Relaxed surfaces of In4As3P (Pmm2)

Miller indices refer to the conventional cell with roughly a = 4.4 Å, b = 8.7 Å, c = 6.1 Å. A slab's termination, or an adsorbate's site, needn't be the most stable one. Unless it was free, the lattice is the bulk crystal's, which may come from another functional.

A (010) slab (6 As, 8 In and 2 P atoms), relaxed in r2SCAN+rVV10 with the first 4 atoms held:
16
Lattice="4.2642 0 0 0 12.0631 0 0 0 22.8709" pbc="T T F"
P 2.132 4.516 11.435
In 0 5.952 11.435
P 2.132 10.548 11.435
In 0 11.984 11.435
As 2.132 10.054 7.002
In 0 11.315 7.594
As 0 1.403 9.124
As 0 7.259 9.203
In 2.132 8.77 9.408
In 2.132 2.729 9.765
In 2.132 8.76 13.106
In 2.132 2.738 13.463
As 0 1.227 13.668
As 0 7.435 13.747
In 0 5.283 15.277
As 2.132 4.022 15.869

A (010) slab (6 As, 8 In and 2 P atoms), relaxed in RPBE with the first 4 atoms held:
16
Lattice="4.3799 0 0 0 12.3887 0 0 0 23.1014" pbc="T T F"
P 2.19 4.637 11.551
In 0 6.11 11.551
P 2.19 10.832 11.551
In 0 12.304 11.551
As 2.19 10.347 7.006
In 0 11.651 7.569
As 0 1.443 9.192
As 0 7.464 9.266
In 2.19 9.009 9.469
In 2.19 2.816 9.833
In 2.19 9.01 13.268
In 2.19 2.815 13.633
As 0 1.27 13.835
As 0 7.637 13.91
In 0 5.457 15.533
As 2.19 4.152 16.096
